Relaxed structures from a DFT study of Bi on Sn's site in free-standing monolayer 1T-SnSe2

They can include metastable forms and reference structures, such as a clean host or a free molecule. Learned potentials proposed many of the starting structures, and made any amorphous part.

A slab (BiSe72Sn35, net moment 1 μB), relaxed in HSE06:
108
Lattice="22.9362 0 0 -11.4681 19.8634 0 0 0 19" pbc="T T F"
Se 5.753 1.11 7.942
Se 9.562 1.11 7.938
Se 13.373 1.11 7.936
Se 17.183 1.11 7.937
Se 2.019 1.17 7.9
Se 20.92 1.17 7.897
Se 0.001 4.421 7.946
Se 3.835 4.43 7.947
Se 7.649 4.418 7.948
Se 11.468 4.417 7.946
Se 15.287 4.418 7.945
Se 19.102 4.43 7.944
Se -1.911 7.728 7.937
Se 1.913 7.727 7.937
Se 5.74 7.728 7.942
Se 9.558 7.724 7.945
Se 13.378 7.724 7.945
Se 17.197 7.728 7.94
Se -3.823 11.033 7.93
Se 0 11.034 7.928
Se 3.824 11.032 7.93
Se 7.645 11.027 7.934
Se 11.468 11.03 7.938
Se 15.291 11.028 7.935
Se -5.73 14.344 7.926
Se -1.911 14.346 7.923
Se 1.91 14.345 7.922
Se 5.73 14.343 7.923
Se 9.551 14.329 7.929
Se 13.386 14.329 7.931
Se 11.469 17.541 7.887
Se -7.638 17.657 7.931
Se -3.818 17.658 7.928
Se 0 17.661 7.925
Se 3.818 17.658 7.924
Se 7.639 17.656 7.927
Bi 0 0 9.501
Sn 3.853 0.001 9.501
Sn 7.66 0.001 9.5
Sn 11.468 0.001 9.496
Sn 15.277 0.001 9.495
Sn 19.084 0.001 9.497
Sn -1.927 3.338 9.509
Sn 1.927 3.338 9.511
Sn 5.742 3.315 9.513
Sn 9.559 3.313 9.51
Sn 13.377 3.313 9.508
Sn 17.195 3.315 9.509
Sn -3.83 6.633 9.503
Sn 0 6.63 9.501
Sn 3.83 6.633 9.506
Sn 7.648 6.624 9.511
Sn 11.468 6.623 9.51
Sn 15.288 6.624 9.509
Sn -5.734 9.933 9.498
Sn -1.911 9.935 9.493
Sn 1.911 9.935 9.493
Sn 5.734 9.933 9.499
Sn 9.557 9.931 9.504
Sn 13.38 9.931 9.504
Sn -7.638 13.232 9.493
Sn -3.82 13.242 9.487
Sn 0 13.243 9.485
Sn 3.821 13.242 9.485
Sn 7.639 13.232 9.491
Sn 11.468 13.236 9.498
Sn -9.541 16.528 9.492
Sn 9.541 16.528 9.49
Sn -5.726 16.55 9.488
Sn -1.909 16.553 9.486
Sn 1.909 16.553 9.484
Sn 5.727 16.55 9.484
Se 0.001 15.449 11.048
Se 3.818 15.449 11.047
Se 3.831 2.21 11.072
Se 7.652 2.208 11.071
Se 11.469 2.205 11.067
Se 15.285 2.208 11.067
Se 19.105 2.21 11.068
Se -0.001 2.326 11.113
Se -1.918 5.537 11.068
Se 1.918 5.538 11.07
Se 5.738 5.523 11.073
Se 9.559 5.52 11.073
Se 13.379 5.52 11.071
Se 17.199 5.522 11.07
Se -3.823 8.837 11.062
Se 0 8.837 11.06
Se 3.823 8.838 11.063
Se 7.644 8.833 11.068
Se 11.468 8.831 11.069
Se 15.292 8.832 11.067
Se -5.728 12.137 11.056
Se -1.91 12.143 11.051
Se 1.911 12.143 11.051
Se 5.728 12.138 11.055
Se 9.555 12.138 11.06
Se 13.381 12.138 11.061
Se -7.632 15.435 11.054
Se -3.817 15.448 11.05
Se 7.632 15.436 11.051
Se 11.468 15.444 11.055
Se -9.449 18.696 11.104
Se 9.448 18.696 11.101
Se -5.714 18.756 11.059
Se -1.904 18.756 11.057
Se 1.905 18.756 11.055
Se 5.714 18.756 11.055

A slab (BiSe72Sn35, charge -1), relaxed in r2SCAN+rVV10:
108
Lattice="22.8928 0 0 -11.4464 19.8258 0 0 0 19" pbc="T T F"
Se 5.75 1.101 7.934
Se 9.548 1.104 7.927
Se 13.343 1.104 7.924
Se 17.144 1.1 7.93
Se 2.064 1.191 7.865
Se 20.828 1.192 7.862
Se 0.001 4.422 7.911
Se 3.829 4.428 7.932
Se 7.635 4.407 7.933
Se 11.446 4.405 7.933
Se 15.258 4.408 7.93
Se 19.065 4.428 7.929
Se -1.905 7.723 7.91
Se 1.906 7.723 7.911
Se 5.731 7.717 7.925
Se 9.539 7.71 7.933
Se 13.354 7.71 7.932
Se 17.162 7.718 7.923
Se -3.816 11.014 7.913
Se 0 11.018 7.91
Se 3.817 11.014 7.913
Se 7.629 11.004 7.925
Se 11.447 11.01 7.932
Se 15.264 11.005 7.925
Se -5.711 14.314 7.914
Se -1.905 14.318 7.912
Se 1.905 14.317 7.911
Se 5.711 14.314 7.911
Se 9.526 14.296 7.931
Se 13.368 14.296 7.933
Se 11.447 17.444 7.865
Se -7.616 17.614 7.915
Se -3.806 17.615 7.914
Se -0.001 17.624 7.914
Se 3.805 17.614 7.911
Se 7.617 17.614 7.912
Bi 0.001 -0.001 9.499
Sn 3.824 0 9.502
Sn 7.64 0 9.501
Sn 11.447 0 9.498
Sn 15.254 0 9.497
Sn 19.071 0 9.499
Sn -1.911 3.31 9.499
Sn 1.911 3.311 9.5
Sn 5.72 3.303 9.512
Sn 9.537 3.304 9.51
Sn 13.356 3.303 9.507
Sn 17.173 3.303 9.508
Sn -3.82 6.616 9.495
Sn 0 6.605 9.485
Sn 3.82 6.616 9.498
Sn 7.63 6.607 9.509
Sn 11.447 6.608 9.509
Sn 15.263 6.607 9.507
Sn -5.723 9.913 9.496
Sn -1.907 9.911 9.485
Sn 1.908 9.911 9.485
Sn 5.723 9.913 9.497
Sn 9.539 9.914 9.509
Sn 13.354 9.914 9.508
Sn -7.626 13.21 9.499
Sn -3.816 13.218 9.487
Sn 0 13.217 9.485
Sn 3.817 13.218 9.485
Sn 7.627 13.209 9.498
Sn 11.446 13.221 9.511
Sn -9.534 16.514 9.501
Sn -5.725 16.523 9.489
Sn -1.909 16.522 9.488
Sn 1.909 16.522 9.486
Sn 5.726 16.523 9.486
Sn 9.534 16.515 9.5
Se 3.83 2.211 11.087
Se 7.642 2.212 11.086
Se 11.447 2.202 11.081
Se 15.252 2.212 11.082
Se 19.062 2.211 11.084
Se 0 2.389 11.137
Se -1.922 5.531 11.064
Se 1.922 5.532 11.066
Se 5.736 5.513 11.085
Se 9.542 5.509 11.084
Se 13.352 5.509 11.082
Se 17.157 5.512 11.082
Se -3.818 8.822 11.069
Se 0 8.816 11.062
Se 3.818 8.823 11.07
Se 7.63 8.812 11.081
Se 11.447 8.808 11.083
Se 15.263 8.811 11.08
Se -5.715 12.107 11.071
Se -1.907 12.115 11.061
Se 1.908 12.115 11.061
Se 5.715 12.108 11.07
Se 9.541 12.102 11.084
Se 13.352 12.102 11.084
Se -7.617 15.396 11.068
Se -3.81 15.417 11.065
Se 0.001 15.42 11.062
Se 3.811 15.417 11.063
Se 7.617 15.395 11.066
Se 11.446 15.403 11.086
Se -9.381 18.633 11.138
Se 9.38 18.632 11.136
Se -5.695 18.724 11.069
Se -1.896 18.721 11.072
Se 1.898 18.721 11.07
Se 5.696 18.724 11.065

A slab (BiSe72Sn35, charge -1), relaxed in HSE06:
108
Lattice="22.9362 0 0 -11.4681 19.8634 0 0 0 19" pbc="T T F"
Se 5.763 1.104 7.941
Se 9.568 1.109 7.936
Se 13.371 1.109 7.94
Se 2.072 1.197 7.875
Se 20.859 1.198 7.879
Se -0.001 4.431 7.923
Se 3.837 4.438 7.944
Se 7.651 4.417 7.949
Se -1.912 7.735 7.92
Se 1.911 7.736 7.919
Se 5.744 7.73 7.939
Se 17.192 7.729 7.941
Se -3.826 11.032 7.918
Se 0 11.036 7.912
Se 3.826 11.033 7.92
Se 7.645 11.024 7.94
Se 15.291 11.022 7.938
Se -5.724 14.339 7.915
Se -1.909 14.343 7.908
Se 1.91 14.344 7.912
Se 5.724 14.34 7.921
Se 9.544 14.32 7.948
Se 13.392 14.319 7.944
Se 11.467 17.47 7.878
Se -7.631 17.647 7.918
Se -3.812 17.65 7.913
Se 7.63 17.647 7.926
Se 0.002 17.659 7.917
Se 3.814 17.65 7.921
Se 17.174 1.104 7.95
Se 11.469 4.415 7.954
Se 15.287 4.416 7.954
Se 19.098 4.437 7.95
Se 9.559 7.723 7.954
Se 13.379 7.723 7.956
Se 11.468 11.029 7.952
Sn 3.832 -0.001 9.494
Sn 7.655 -0.001 9.491
Sn 11.469 -0.001 9.492
Sn 15.282 0 9.498
Sn 19.107 -0.001 9.503
Sn -1.913 3.315 9.503
Sn 1.913 3.317 9.497
Sn 5.731 3.308 9.51
Sn 9.556 3.309 9.512
Sn 13.381 3.31 9.516
Sn 17.206 3.309 9.518
Sn -3.827 6.628 9.498
Sn 0 6.617 9.48
Sn 3.827 6.629 9.495
Sn 7.644 6.619 9.513
Sn 11.469 6.62 9.519
Sn 15.292 6.619 9.517
Sn -5.734 9.931 9.494
Sn -1.911 9.929 9.475
Sn 1.911 9.929 9.475
Sn 5.734 9.931 9.495
Sn 9.557 9.932 9.515
Sn 13.38 9.932 9.515
Sn -7.64 13.233 9.493
Sn -3.823 13.242 9.471
Sn 0 13.241 9.468
Sn 3.823 13.243 9.476
Sn 7.64 13.234 9.498
Sn 11.468 13.245 9.514
Sn -9.551 16.544 9.496
Sn 9.551 16.546 9.501
Sn -5.736 16.554 9.473
Sn -1.912 16.552 9.47
Sn 1.913 16.552 9.475
Sn 5.736 16.554 9.482
Bi -11.466 19.86 9.5
Se -1.925 5.546 11.05
Se 1.927 5.546 11.047
Se 0 8.835 11.039
Se -5.722 12.132 11.048
Se -1.91 12.14 11.032
Se 1.909 12.139 11.034
Se -7.626 15.423 11.044
Se -3.816 15.445 11.033
Se -0.001 15.447 11.032
Se 3.816 15.445 11.04
Se -5.702 18.757 11.042
Se -1.901 18.753 11.046
Se 3.84 2.214 11.069
Se 7.656 2.211 11.068
Se 11.467 2.202 11.069
Se 15.279 2.213 11.075
Se 19.098 2.216 11.077
Se 0.003 2.403 11.124
Se 5.745 5.522 11.07
Se 9.559 5.517 11.075
Se 13.376 5.518 11.078
Se 17.191 5.524 11.075
Se -3.823 8.841 11.051
Se 3.823 8.84 11.05
Se 7.642 8.829 11.069
Se 11.468 8.825 11.077
Se 15.294 8.83 11.071
Se 5.723 12.131 11.051
Se 9.557 12.125 11.073
Se 13.381 12.126 11.071
Se 7.627 15.421 11.05
Se 11.47 15.431 11.072
Se -9.388 18.662 11.119
Se 9.39 18.661 11.125
Se 1.899 18.753 11.05
Se 5.702 18.757 11.051

A slab (BiSe72Sn35, charge -2, net moment 1 μB), relaxed in r2SCAN+rVV10:
108
Lattice="22.8928 0 0 -11.4464 19.8258 0 0 0 19" pbc="T T F"
Se 13.347 1.104 7.947
Se 17.135 1.104 7.936
Se 2.068 1.197 7.865
Se 20.832 1.19 7.853
Se 0.009 4.422 7.912
Se 3.831 4.437 7.948
Se 19.058 4.435 7.936
Se -1.913 7.733 7.926
Se 1.92 7.723 7.928
Se 17.165 7.718 7.947
Se -3.813 11.011 7.943
Se -0.007 11.024 7.939
Se 3.827 11.007 7.939
Se -5.719 14.316 7.947
Se -1.899 14.315 7.944
Se 1.895 14.32 7.939
Se 5.719 14.303 7.93
Se 11.443 17.437 7.868
Se -7.61 17.609 7.934
Se -3.81 17.62 7.946
Se 0.004 17.62 7.943
Se 3.795 17.615 7.928
Se 7.621 17.606 7.916
Se 5.762 1.1 7.955
Se 9.542 1.111 7.959
Se 7.648 4.405 7.963
Se 11.439 4.412 7.968
Se 15.26 4.406 7.951
Se 5.729 7.723 7.955
Se 9.551 7.705 7.969
Se 13.344 7.715 7.969
Se 7.624 11.003 7.956
Se 11.455 10.999 7.966
Se 15.256 11.007 7.961
Se 9.519 14.291 7.951
Se 13.376 14.287 7.958
Bi 0 0 9.492
Sn 3.823 0.003 9.514
Sn 7.64 0.001 9.534
Sn 11.447 0 9.529
Sn 15.253 -0.001 9.51
Sn -1.908 3.311 9.494
Sn 1.913 3.314 9.503
Sn 5.723 3.307 9.536
Sn 9.539 3.305 9.546
Sn 13.356 3.304 9.537
Sn 17.173 3.303 9.518
Sn -3.819 6.617 9.51
Sn 0.002 6.609 9.495
Sn 3.821 6.619 9.521
Sn 7.632 6.609 9.546
Sn 11.447 6.609 9.55
Sn 15.263 6.607 9.538
Sn -5.723 9.913 9.53
Sn -1.908 9.912 9.513
Sn 1.908 9.913 9.512
Sn 5.723 9.913 9.53
Sn 9.539 9.912 9.547
Sn 13.354 9.913 9.548
Sn -7.627 13.209 9.536
Sn -3.817 13.218 9.523
Sn 0 13.217 9.518
Sn 3.816 13.216 9.513
Sn 7.625 13.207 9.523
Sn 11.445 13.216 9.54
Sn -5.726 16.523 9.518
Sn -1.91 16.522 9.522
Sn 1.908 16.521 9.513
Sn 5.724 16.52 9.498
Sn 9.533 16.511 9.506
Sn 13.355 16.513 9.517
Sn 7.625 19.823 9.496
Se 3.818 2.216 11.1
Se 7.643 2.21 11.118
Se 11.443 2.206 11.117
Se 15.265 2.205 11.101
Se 19.065 2.212 11.084
Se 0.004 2.381 11.133
Se -1.926 5.529 11.072
Se 1.925 5.525 11.078
Se 5.722 5.516 11.116
Se 9.549 5.503 11.124
Se 13.348 5.509 11.119
Se 17.171 5.504 11.101
Se -3.81 8.813 11.095
Se -0.008 8.818 11.086
Se 3.823 8.817 11.099
Se 7.62 8.819 11.121
Se 11.453 8.805 11.125
Se 15.259 8.815 11.118
Se -5.723 12.111 11.109
Se -1.9 12.11 11.095
Se 1.898 12.119 11.094
Se 5.722 12.106 11.1
Se 9.529 12.11 11.118
Se 13.356 12.101 11.121
Se -7.619 15.399 11.095
Se -3.821 15.425 11.101
Se 0.008 15.417 11.095
Se 3.806 15.425 11.088
Se 7.623 15.397 11.081
Se 11.438 15.414 11.104
Se -9.395 18.641 11.147
Se 9.388 18.633 11.135
Se -5.699 18.725 11.093
Se -1.905 18.725 11.108
Se 1.91 18.718 11.095
Se 5.695 18.728 11.074

A slab (BiSe72Sn35, charge +2, net moment 1 μB), relaxed in HSE06:
108
Lattice="22.9362 0 0 -11.4681 19.8634 0 0 0 19" pbc="T T F"
Se -9.814 17.585 7.516
Se -7.511 17.962 7.636
Se 2.066 1.354 7.828
Se 5.864 1.236 7.921
Se 20.85 1.155 7.943
Se 9.617 1.131 8.006
Se -0.015 4.461 8.03
Se 3.892 4.535 8.006
Se 7.706 4.484 8.048
Se -3.86 17.666 7.97
Se -0.001 17.657 8.03
Se 13.414 1.105 8.064
Se 17.225 1.073 8.096
Se 11.503 4.434 8.087
Se 15.311 4.407 8.098
Se 19.111 4.399 8.067
Se -1.926 7.735 8.088
Se 9.583 7.748 8.137
Se 13.39 7.73 8.148
Se 17.208 7.703 8.114
Se 1.918 7.758 8.077
Se 5.778 7.784 8.101
Se -3.85 11.026 8.104
Se -0.011 11.04 8.092
Se 3.834 11.052 8.126
Se -5.788 14.332 8.098
Se -1.935 14.34 8.064
Se 1.915 14.336 8.098
Se 3.823 17.641 8.098
Se 11.449 11.019 8.206
Se 15.29 10.981 8.154
Se 7.679 11.075 8.182
Se 13.346 14.18 8.243
Se 5.757 14.341 8.203
Se 7.67 17.574 8.215
Se 9.593 14.448 8.323
Bi 0.128 0.073 9.365
Sn 3.922 0.157 9.388
Sn 7.689 0.049 9.517
Sn 1.978 3.423 9.521
Sn 11.48 0.011 9.599
Sn -1.909 3.349 9.611
Sn 9.588 3.329 9.62
Sn 5.796 3.388 9.57
Sn 0.007 6.649 9.628
Sn 3.852 6.671 9.634
Sn -3.816 13.221 9.645
Sn -0.013 13.239 9.648
Sn -5.631 16.524 9.606
Sn 1.874 16.547 9.638
Sn -1.898 16.557 9.584
Sn 13.395 3.306 9.651
Sn 17.21 3.295 9.656
Sn -3.813 6.617 9.666
Sn 7.674 6.639 9.673
Sn 11.487 6.608 9.698
Sn 15.306 6.597 9.689
Sn -1.911 9.93 9.66
Sn 1.903 9.939 9.662
Sn 5.727 9.93 9.703
Sn 17.214 9.89 9.698
Sn 15.305 13.142 9.721
Sn 3.787 13.227 9.709
Sn 5.628 16.542 9.735
Sn 7.623 19.839 9.695
Sn 3.806 19.859 9.659
Sn 9.559 9.893 9.753
Sn 13.389 9.889 9.757
Sn 11.454 13.137 9.825
Sn 7.591 13.181 9.805
Sn 13.314 16.371 9.837
Sn 9.251 16.424 10.048
Se -9.379 18.791 11.026
Se -5.769 18.789 11.017
Se 0.052 2.177 11.073
Se 3.859 2.218 11.073
Se 7.656 2.205 11.14
Se -1.947 18.762 11.123
Se 11.471 2.192 11.189
Se 15.308 2.19 11.221
Se 19.162 2.196 11.205
Se -1.882 5.501 11.207
Se 1.927 5.51 11.174
Se 5.747 5.523 11.2
Se 9.569 5.501 11.234
Se 13.403 5.489 11.247
Se 17.236 5.488 11.232
Se -3.803 8.817 11.245
Se -0.002 8.823 11.222
Se 3.806 8.82 11.24
Se -1.922 12.144 11.221
Se 1.872 12.133 11.244
Se -7.602 15.521 11.184
Se -3.816 15.465 11.191
Se -0.041 15.459 11.194
Se 9.575 18.723 11.203
Se 1.879 18.754 11.195
Se 7.637 8.82 11.281
Se 11.48 8.799 11.308
Se 15.322 8.796 11.283
Se -5.708 12.143 11.261
Se 5.674 12.095 11.314
Se 3.74 15.443 11.269
Se 5.706 18.751 11.259
Se 9.53 12.122 11.364
Se 13.406 12.101 11.361
Se 11.44 15.49 11.368
Se 7.448 15.341 11.484

A slab (BiSe72Sn35, charge +1), relaxed in HSE06:
108
Lattice="22.9362 0 0 -11.4681 19.8634 0 0 0 19" pbc="T T F"
Se 1.95 1.125 7.909
Se 5.738 1.107 7.924
Se 9.558 1.105 7.929
Se 13.378 1.105 7.929
Se 17.198 1.107 7.926
Se 20.985 1.126 7.911
Se 0 4.405 7.945
Se 3.828 4.415 7.924
Se 7.648 4.416 7.925
Se 11.468 4.415 7.925
Se 15.288 4.416 7.925
Se 19.108 4.415 7.925
Se -1.912 7.719 7.938
Se 1.912 7.719 7.938
Se 5.736 7.725 7.929
Se 9.558 7.724 7.926
Se 13.378 7.724 7.926
Se 17.2 7.725 7.928
Se -3.824 11.035 7.935
Se 0 11.034 7.937
Se 3.824 11.035 7.936
Se 7.646 11.033 7.93
Se 11.468 11.032 7.926
Se 15.29 11.033 7.929
Se -5.739 14.348 7.939
Se -1.913 14.347 7.938
Se 1.913 14.347 7.938
Se 5.739 14.348 7.94
Se 9.558 14.339 7.926
Se 13.378 14.339 7.925
Se 11.468 17.61 7.911
Se -7.653 17.66 7.945
Se -3.827 17.659 7.939
Se 0 17.657 7.936
Se 3.827 17.659 7.94
Se 7.653 17.661 7.947
Bi 0 -0.001 9.499
Sn 3.874 -0.001 9.499
Sn 7.664 0 9.497
Sn 11.468 0 9.496
Sn 15.272 0 9.498
Sn 19.062 0 9.502
Sn 5.749 3.319 9.488
Sn 9.562 3.313 9.49
Sn 13.374 3.314 9.491
Sn 17.187 3.319 9.488
Sn -1.937 3.355 9.5
Sn 1.936 3.356 9.499
Sn -3.832 6.637 9.496
Sn 0 6.64 9.505
Sn 3.832 6.637 9.497
Sn 7.65 6.624 9.491
Sn 11.468 6.621 9.49
Sn 15.286 6.624 9.49
Sn -5.734 9.931 9.496
Sn -1.912 9.938 9.501
Sn 1.911 9.938 9.501
Sn 5.734 9.931 9.496
Sn 9.556 9.925 9.491
Sn 13.38 9.925 9.491
Sn -7.636 13.226 9.498
Sn -3.817 13.239 9.502
Sn 0 13.242 9.502
Sn 3.817 13.239 9.502
Sn 7.636 13.226 9.498
Sn 11.468 13.224 9.49
Sn -9.53 16.507 9.5
Sn -5.718 16.544 9.506
Sn -1.906 16.55 9.502
Sn 1.906 16.55 9.502
Sn 5.718 16.544 9.507
Sn 9.53 16.507 9.501
Se 3.815 2.203 11.051
Se 7.641 2.204 11.054
Se 11.468 2.207 11.056
Se 15.295 2.204 11.055
Se 19.121 2.203 11.053
Se 0 2.254 11.089
Se -1.911 5.527 11.07
Se 1.91 5.527 11.071
Se 5.729 5.516 11.054
Se 9.555 5.517 11.054
Se 13.381 5.517 11.054
Se 17.207 5.516 11.054
Se -3.823 8.831 11.063
Se 0 8.834 11.067
Se 3.823 8.831 11.063
Se 7.645 8.828 11.056
Se 11.468 8.829 11.055
Se 15.291 8.828 11.056
Se -5.732 12.137 11.064
Se -1.91 12.139 11.066
Se 1.91 12.139 11.066
Se 5.732 12.137 11.064
Se 9.556 12.143 11.056
Se 13.38 12.143 11.055
Se -7.637 15.445 11.072
Se -3.819 15.446 11.068
Se 0 15.448 11.067
Se 3.818 15.447 11.069
Se 7.637 15.446 11.073
Se 11.468 15.458 11.053
Se -9.516 18.737 11.089
Se 9.518 18.737 11.091
Se -5.727 18.755 11.071
Se -1.909 18.759 11.064
Se 1.909 18.758 11.064
Se 5.727 18.755 11.072

A slab (BiSe72Sn35, net moment 1 μB), relaxed in HSE06:
108
Lattice="22.9362 0 0 -11.4681 19.8634 0 0 0 19" pbc="T T F"
Se -9.706 17.548 7.532
Se -7.402 17.924 7.708
Se 20.812 1.19 7.841
Se 2.138 1.306 7.817
Se 0.007 4.456 7.948
Se 5.86 1.217 7.992
Se 3.904 4.528 8.014
Se 19.065 4.463 8.014
Se -3.838 17.662 8.005
Se -0.004 17.651 8.045
Se 9.595 1.14 8.051
Se 13.388 1.122 8.077
Se 17.148 1.085 8.05
Se 11.486 4.446 8.13
Se 15.278 4.422 8.103
Se 7.704 4.474 8.093
Se 17.19 7.736 8.124
Se -1.94 7.752 8.056
Se 1.937 7.763 8.059
Se 5.773 7.785 8.12
Se -3.851 11.017 8.118
Se -0.009 11.043 8.09
Se 3.84 11.036 8.129
Se -5.787 14.316 8.132
Se -1.918 14.34 8.08
Se 1.902 14.335 8.098
Se 3.803 17.637 8.075
Se 9.591 7.757 8.18
Se 13.365 7.751 8.191
Se 15.281 10.999 8.202
Se 7.678 11.076 8.208
Se 5.77 14.336 8.198
Se 7.67 17.546 8.16
Se 11.453 11.024 8.258
Se 13.364 14.197 8.308
Se 9.585 14.443 8.341
Bi 0.104 0.003 9.253
Sn 3.909 0.12 9.489
Sn 21.01 3.311 9.461
Sn 1.957 3.377 9.478
Sn 7.692 0.042 9.573
Sn 11.481 0.013 9.625
Sn 15.276 0.008 9.638
Sn 19.111 0.005 9.569
Sn 17.204 3.302 9.618
Sn 5.782 3.373 9.611
Sn -0.002 6.627 9.575
Sn 19.115 6.61 9.635
Sn 3.839 6.654 9.633
Sn -5.637 16.528 9.633
Sn -1.895 16.556 9.607
Sn 1.879 16.55 9.636
Sn 9.579 3.332 9.669
Sn 13.389 3.313 9.677
Sn 7.666 6.642 9.708
Sn 11.48 6.619 9.744
Sn 15.301 6.608 9.713
Sn -1.91 9.923 9.653
Sn 1.901 9.932 9.656
Sn 5.723 9.93 9.719
Sn 17.214 9.894 9.724
Sn -3.811 13.221 9.668
Sn -0.009 13.236 9.653
Sn 3.79 13.23 9.709
Sn 5.629 16.56 9.699
Sn 9.558 9.907 9.796
Sn 13.387 9.906 9.81
Sn 7.594 13.192 9.816
Sn 15.311 13.153 9.776
Sn 11.461 13.161 9.882
Sn 13.345 16.411 9.919
Sn 9.245 16.447 10.035
Se 0.02 2.136 10.958
Se 3.835 2.244 11.104
Se 19.156 2.21 11.122
Se -1.886 5.451 11.123
Se 1.907 5.484 11.133
Se -9.362 18.779 11.077
Se -5.704 18.791 11.075
Se 7.659 2.214 11.19
Se 11.473 2.204 11.224
Se 15.313 2.203 11.213
Se 5.724 5.527 11.223
Se 17.241 5.481 11.222
Se -3.791 8.793 11.238
Se -0.004 8.809 11.198
Se 3.795 8.808 11.24
Se -1.898 12.129 11.228
Se 1.863 12.125 11.245
Se -7.574 15.487 11.238
Se -3.802 15.473 11.214
Se -0.026 15.455 11.201
Se 9.539 18.745 11.165
Se -1.924 18.757 11.158
Se 1.909 18.754 11.195
Se 5.721 18.77 11.196
Se 9.571 5.506 11.277
Se 13.388 5.494 11.278
Se 7.622 8.836 11.312
Se 15.324 8.807 11.32
Se -5.7 12.126 11.297
Se 5.681 12.097 11.323
Se 3.749 15.468 11.258
Se 11.475 8.805 11.354
Se 9.498 12.128 11.401
Se 13.423 12.098 11.421
Se 11.423 15.52 11.396
Se 7.441 15.358 11.468

A slab (BiSe72Sn35, charge +2, net moment 1 μB), relaxed in r2SCAN+rVV10:
108
Lattice="22.8928 0 0 -11.4464 19.8258 0 0 0 19" pbc="T T F"
Se -9.839 17.543 7.523
Se -7.519 17.886 7.638
Se 2.066 1.34 7.798
Se 9.59 1.127 7.95
Se 5.827 1.22 7.889
Se 20.79 1.169 7.894
Se -3.875 17.626 7.929
Se 13.384 1.102 8.006
Se 17.178 1.076 8.04
Se 11.473 4.431 8.03
Se 15.275 4.407 8.039
Se 19.06 4.408 8.011
Se -0.014 4.452 7.972
Se 3.872 4.522 7.969
Se 7.677 4.477 8
Se -1.921 7.726 8.033
Se 1.916 7.747 8.03
Se -0.01 11.022 8.045
Se -1.937 14.31 8.018
Se -0.006 17.625 7.98
Se 9.559 7.747 8.097
Se 13.36 7.73 8.105
Se 17.17 7.703 8.067
Se 5.763 7.775 8.062
Se -3.846 11.008 8.065
Se 3.831 11.038 8.088
Se 15.256 10.982 8.14
Se -5.788 14.296 8.081
Se 1.914 14.311 8.053
Se 3.823 17.608 8.053
Se 11.43 11.021 8.193
Se 7.669 11.065 8.155
Se 5.752 14.32 8.17
Se 7.678 17.543 8.178
Se 13.332 14.185 8.267
Se 9.594 14.427 8.312
Bi 0.108 0.021 9.316
Sn 3.896 0.15 9.398
Sn 7.665 0.047 9.479
Sn 1.955 3.401 9.501
Sn 5.771 3.379 9.542
Sn -1.905 16.526 9.547
Sn 11.453 0.014 9.558
Sn 15.245 0 9.623
Sn -1.908 3.325 9.558
Sn 9.56 3.324 9.576
Sn 13.363 3.301 9.604
Sn 17.172 3.295 9.615
Sn -3.805 6.604 9.625
Sn 0.004 6.631 9.587
Sn 7.653 6.628 9.643
Sn 3.838 6.656 9.606
Sn -1.908 9.911 9.626
Sn 1.898 9.922 9.631
Sn -3.811 13.197 9.626
Sn -0.014 13.217 9.614
Sn -5.646 16.49 9.597
Sn 1.872 16.52 9.606
Sn 7.618 19.82 9.649
Sn 11.461 6.6 9.66
Sn 15.275 6.591 9.65
Sn 5.716 9.915 9.685
Sn 9.54 9.881 9.741
Sn 13.363 9.877 9.747
Sn 17.182 9.872 9.679
Sn 3.782 13.209 9.688
Sn 5.628 16.52 9.712
Sn 11.435 13.124 9.847
Sn 15.281 13.122 9.75
Sn 7.581 13.168 9.797
Sn 13.297 16.353 9.893
Sn 9.253 16.411 10.043
Se 0.043 2.15 11.041
Se -5.748 18.758 11.025
Se 3.847 2.222 11.077
Se 7.639 2.201 11.117
Se -1.948 18.729 11.1
Se -9.34 18.752 11.057
Se 11.443 2.191 11.158
Se 15.27 2.194 11.194
Se 19.112 2.203 11.181
Se -1.877 5.477 11.174
Se 1.915 5.501 11.156
Se 5.731 5.512 11.186
Se 9.548 5.489 11.21
Se 13.375 5.476 11.22
Se 17.198 5.482 11.207
Se -3.79 8.791 11.227
Se -0.004 8.805 11.201
Se 3.794 8.806 11.228
Se -1.913 12.12 11.206
Se 1.865 12.114 11.229
Se -3.806 15.44 11.18
Se -0.044 15.437 11.172
Se -7.567 15.467 11.236
Se 1.87 18.725 11.171
Se 5.702 18.732 11.236
Se 9.55 18.71 11.212
Se 7.618 8.799 11.274
Se 11.455 8.774 11.302
Se 15.293 8.774 11.275
Se -5.678 12.104 11.273
Se 5.661 12.078 11.31
Se 3.731 15.425 11.255
Se 9.505 12.095 11.379
Se 13.38 12.071 11.389
Se 11.407 15.457 11.413
Se 7.437 15.328 11.477
